Relaxed structures: SiH on SbI3

In the stack, the two sheets are strained by up to about 3% to share a cell.

The stack (H50I42Sb14Si50), relaxed in r2SCAN+rVV10:
156
Lattice="19.4845 0 0 9.7422 16.8741 0 0 0 24.17" pbc="T T F"
I 17.126 0.816 6.985
I 1.885 1.634 6.983
I 6.04 2.373 6.982
I 10.169 3.228 6.983
I 14.409 4.046 6.983
I 18.559 4.781 6.983
I 22.693 5.637 6.985
I 7.454 6.453 6.984
I 11.606 7.193 6.985
I 15.735 8.048 6.985
I 19.978 8.867 6.986
I 24.131 9.602 6.986
I 8.776 10.455 6.983
I 13.021 11.274 6.983
I 17.175 12.013 6.985
I 21.302 12.87 6.985
I 25.548 13.683 6.983
I 10.213 14.424 6.984
I 14.345 15.284 6.982
I 18.587 16.098 6.986
I 22.741 16.835 6.984
Sb 4.177 0.804 8.77
Sb 8.352 1.609 8.778
Sb 16.701 3.215 8.776
Sb 20.878 4.021 8.775
Sb 9.742 5.625 8.781
Sb 13.917 6.426 8.78
Sb 22.269 8.037 8.783
Sb 6.96 8.839 8.779
Sb 15.31 10.444 8.778
Sb 19.484 11.248 8.781
Sb 8.348 12.856 8.773
Sb 12.527 13.657 8.771
Sb 20.875 15.266 8.781
Sb 25.047 16.072 8.776
I 6.489 0.049 10.572
I 10.639 0.781 10.579
I 14.877 1.585 10.571
I 19.002 2.45 10.563
I 3.673 3.197 10.565
I 7.925 4.011 10.578
I 12.054 4.861 10.583
I 16.203 5.596 10.58
I 20.442 6.419 10.57
I 5.094 7.271 10.58
I 9.25 8.005 10.58
I 13.497 8.825 10.58
I 17.624 9.685 10.582
I 21.774 10.418 10.583
I 6.536 11.229 10.577
I 10.673 12.087 10.556
I 14.826 12.834 10.558
I 19.064 13.65 10.582
I 23.185 14.495 10.573
I 27.339 15.231 10.564
I 12.101 16.06 10.551
H 4.212 2.414 13.476
H 8.104 2.415 13.466
H 12.002 2.42 13.463
H 15.903 2.425 13.47
H 19.803 2.419 13.478
H 6.157 5.792 13.464
H 10.051 5.794 13.462
H 13.95 5.796 13.463
H 17.85 5.795 13.465
H 21.749 5.791 13.47
H 8.101 9.173 13.466
H 11.995 9.172 13.467
H 15.896 9.169 13.465
H 19.794 9.169 13.463
H 23.692 9.172 13.464
H 10.046 12.548 13.479
H 13.941 12.542 13.477
H 17.842 12.541 13.466
H 21.743 12.546 13.462
H 25.637 12.55 13.468
H 11.998 15.917 13.485
H 15.895 15.911 13.473
H 19.794 15.916 13.466
H 23.693 15.925 13.468
H 27.592 15.927 13.478
Si 4.209 2.418 14.967
Si 8.104 2.418 14.959
Si 12.001 2.42 14.958
Si 15.899 2.422 14.962
Si 19.798 2.419 14.97
Si 6.157 5.794 14.958
Si 10.051 5.794 14.956
Si 13.949 5.794 14.956
Si 17.847 5.795 14.959
Si 21.745 5.793 14.962
Si 8.102 9.171 14.959
Si 11.999 9.17 14.961
Si 15.897 9.17 14.958
Si 19.794 9.171 14.956
Si 23.691 9.171 14.957
Si 10.051 12.545 14.97
Si 13.946 12.543 14.968
Si 17.845 12.543 14.959
Si 21.743 12.545 14.955
Si 25.638 12.546 14.962
Si 12 15.918 14.975
Si 15.897 15.916 14.965
Si 19.795 15.918 14.959
Si 23.691 15.922 14.961
Si 27.59 15.922 14.97
Si 0.31 0.171 15.677
Si 4.208 0.169 15.673
Si 8.105 0.168 15.668
Si 12 0.171 15.669
Si 15.897 0.172 15.671
Si 2.261 3.545 15.673
Si 6.157 3.544 15.669
Si 10.052 3.544 15.666
Si 13.949 3.545 15.668
Si 17.847 3.545 15.669
Si 4.208 6.92 15.667
Si 8.105 6.92 15.667
Si 12 6.919 15.665
Si 15.897 6.92 15.667
Si 19.795 6.921 15.668
Si 6.155 10.295 15.669
Si 10.051 10.294 15.671
Si 13.949 10.294 15.67
Si 17.845 10.294 15.668
Si 21.743 10.295 15.665
Si 8.103 13.67 15.671
Si 12 13.669 15.675
Si 15.897 13.667 15.67
Si 19.794 13.668 15.666
Si 23.691 13.671 15.667
H 0.309 0.171 17.168
H 4.208 0.169 17.165
H 8.104 0.169 17.161
H 12 0.171 17.162
H 15.897 0.171 17.163
H 2.26 3.545 17.165
H 6.157 3.546 17.161
H 10.053 3.545 17.16
H 13.948 3.545 17.161
H 17.847 3.546 17.162
H 4.209 6.921 17.16
H 8.103 6.919 17.16
H 12 6.92 17.159
H 15.898 6.919 17.16
H 19.795 6.92 17.16
H 6.155 10.295 17.161
H 10.052 10.293 17.163
H 13.949 10.292 17.162
H 17.846 10.294 17.161
H 21.742 10.295 17.158
H 8.102 13.67 17.163
H 12 13.669 17.166
H 15.898 13.668 17.162
H 19.794 13.668 17.159
H 23.69 13.669 17.16
